Relaxed surfaces of Zn2LiAlS4 (I-4)

Miller indices refer to the conventional cell with roughly a = 5.4 Å, c = 10.7 Å. A slab's termination, or an adsorbate's site, needn't be the most stable one. Unless it was free, the lattice is the bulk crystal's, which may come from another functional.

A (102) slab (6 Al, 6 Li, 24 S and 12 Zn atoms), relaxed in r2SCAN with the first 16 atoms held:
48
Lattice="5.3644 0 0 0 15.2526 0 0 0 23.6999" pbc="T T F"
S 1.358 5.81 10.843
Li 0 0.08 10.911
Zn 0 3.893 10.911
Zn 0 7.706 10.911
S 1.285 9.653 10.927
Al 0 11.519 10.911
S 1.325 13.358 10.922
S 1.397 2.003 10.95
S 4.04 11.55 12.749
S 3.967 0.14 12.834
Al 2.682 2.006 12.817
S 4.007 3.845 12.829
Li 2.682 5.819 12.817
Zn 2.682 9.633 12.817
Zn 2.682 13.446 12.817
S 4.079 7.743 12.857
S 1.303 9.599 6.777
S 1.347 1.86 7.024
S 1.366 13.415 7.047
S 1.531 5.832 7.054
Li 0.161 3.933 7.184
Zn 0.364 7.715 7.506
Zn 0.317 11.404 7.489
Al 0.36 0.04 7.602
Li 2.601 9.565 8.8
Zn 2.63 2.071 8.949
S 3.987 0.08 8.953
S 3.988 3.926 8.999
Al 2.659 5.778 8.954
S 3.987 7.639 9.033
Zn 2.7 13.377 9.001
S 4.048 11.499 9.069
S 1.366 2.043 14.672
S 1.26 5.852 14.723
Al 0.019 7.719 14.727
S 1.288 9.605 14.7
S 1.354 13.473 14.743
Zn 5.334 0.2 14.776
Zn 5.26 3.88 14.851
Li 5.316 11.549 14.853
Zn 3.03 5.783 16.173
Zn 2.991 9.674 16.179
Al 3.041 13.472 16.181
Li 2.852 2.038 16.555
S 4.139 7.778 16.61
S 4.121 0.003 16.742
S 4.111 3.975 16.798
S 3.912 11.594 16.856

A (100) slab (4 Al, 4 Li, 16 S and 8 Zn atoms), relaxed in r2SCAN:
32
Lattice="5.3644 0 0 0 10.8415 0 0 0 24.8216" pbc="T T F"
S 1.343 1.704 6.956
S 4 9.561 6.958
Li 5.207 3.161 7.932
Zn 0.231 10.832 7.895
Al 3.148 8.658 8.68
Zn 2.3 2.379 8.816
S 4.071 6.888 9.644
S 1.381 9.602 9.637
S 4.201 1.588 9.711
S 1.224 4.206 9.797
Zn 2.685 5.613 11.018
Zn 0.071 8.225 11.022
Li 2.711 0.197 11.067
Al 5.301 2.934 11.161
S 1.255 1.556 12.395
S 3.95 4.208 12.424
S 1.427 6.977 12.427
S 4.096 9.629 12.397
Al 2.746 8.355 13.66
Zn 5.361 0.192 13.803
Zn 2.611 2.804 13.799
Li 5.336 5.617 13.754
S 1.459 9.627 15.025
S 3.846 7.009 15.11
S 3.975 1.467 15.178
S 1.301 4.182 15.185
Zn 0.382 7.799 16.006
Al 4.899 3.237 16.142
Zn 2.452 5.411 16.927
Li 2.839 8.582 16.89
S 4.047 4.14 17.864
S 1.339 7.125 17.865

A (110) slab (3 Al, 3 Li, 12 S and 6 Zn atoms), relaxed in r2SCAN with the first 8 atoms held:
24
Lattice="6.6161 0 0 -2.2666 6.2157 0 0 0 23.622" pbc="T T F"
S 4.421 3.885 10.823
Zn 0 0 10.874
S 2.214 0.731 10.925
Li 2.175 3.108 10.874
S 5.444 0.758 12.743
Al 3.308 0 12.771
Zn -1.133 3.108 12.771
S 1.061 3.95 12.799
S 2.251 0.695 6.923
S 4.423 3.822 7.129
Li -2.185 6.17 7.181
Zn 2.472 2.793 7.514
Zn 1.009 6.203 8.775
Al -1.119 3.116 8.896
S 1.015 3.866 8.974
S 5.472 0.846 9.059
S 2.217 0.77 14.65
Zn 2.174 3.101 14.638
Li 6.57 0.032 14.733
S 4.381 3.874 14.774
Al -0.863 2.868 16.147
Zn 1.352 6.069 16.152
S 1.07 3.827 16.668
S 5.518 0.833 16.88

A (103) slab (8 Al, 8 Li, 32 S and 16 Zn atoms), relaxed in r2SCAN with the first 22 atoms held:
64
Lattice="10.066 0 0 2.8588 10.3408 0 0 0 26.0486" pbc="T T F"
S 5.127 2.74 11.087
S 6.557 7.91 11.087
Zn 7.268 3.556 11.526
Zn 8.697 8.727 11.526
S 8.762 1.81 11.924
S 10.191 6.98 11.924
Al 0.805 2.56 12.275
Al 2.235 7.731 12.275
S 2.188 0.804 12.648
S 3.617 5.974 12.648
Li 4.409 1.564 13.024
Li 5.838 6.734 13.024
S 7.276 4.887 13.441
S 8.706 10.058 13.441
Zn 8.013 0.568 13.774
Zn 9.442 5.738 13.774
S 10.905 3.925 14.084
S 12.335 9.096 14.084
Zn 2.98 4.742 14.523
Zn 4.409 9.912 14.523
S 4.474 2.995 14.921
S 5.903 8.166 14.921
Li 6.47 9.742 7.062
S 5.686 2.35 7.349
S 7.234 7.592 7.385
S 9.451 1.628 7.837
S 10.909 6.78 7.877
Zn 7.688 2.98 8.129
Zn 9.248 8.195 8.23
S 4.393 5.749 8.833
S 2.928 0.646 8.935
Zn 1.203 2.192 8.888
Zn 2.709 7.261 8.908
Al 5.075 1.434 9.211
Al 6.469 6.56 9.198
S 7.869 4.791 9.64
S 9.319 9.996 9.699
Li 8.725 0.434 9.785
Li 10.132 5.578 9.795
S 1.516 3.763 10.504
S 2.925 8.918 10.487
Zn 3.749 4.566 10.698
Zn 5.126 9.69 10.757
Al 7.988 8.92 15.235
Al 6.55 3.803 15.281
S 8.009 2.062 15.61
S 9.424 7.205 15.64
Li 10.204 2.804 16.125
Li 11.627 7.925 16.109
S 1.6 0.921 16.443
S 3.043 6.069 16.48
Zn 3.84 1.851 16.839
Zn 5.282 6.885 16.83
Zn 7.46 0.486 17.085
Zn 8.82 5.584 17.092
S 8.096 10.276 17.091
S 6.63 5.025 17.185
Al 3.698 9.711 17.809
Al 2.339 4.481 17.877
S 10.249 4.224 18.134
S 11.639 9.383 18.136
S 5.013 8.257 18.741
S 3.628 3.014 18.775
Li 6.837 9.647 18.937
